Relaxed crystal structures

ScZr3C2ON (Pm), relaxed in r2SCAN:
{"group": "Pm", "cell": {"a": 5.684, "b": 3.272, "c": 5.673, "beta": 109.5}, "sites": [["Sc", "1a", 0.255, 0, 0.255], ["Zr", "1a", 0.7403, 0, 0.7417], ["Zr", "1b", 0.2584, 0.5, 0.7455], ["Zr", "1b", 0.7418, 0.5, 0.2533], ["C", "1b", 0.5001, 0.5, 0.5005], ["C", "1a", 0.4993, 0, -0.0025], ["N", "1a", -0.0017, 0, 0.4978], ["O", "1b", 0.0001, 0.5, 0.0015]]}
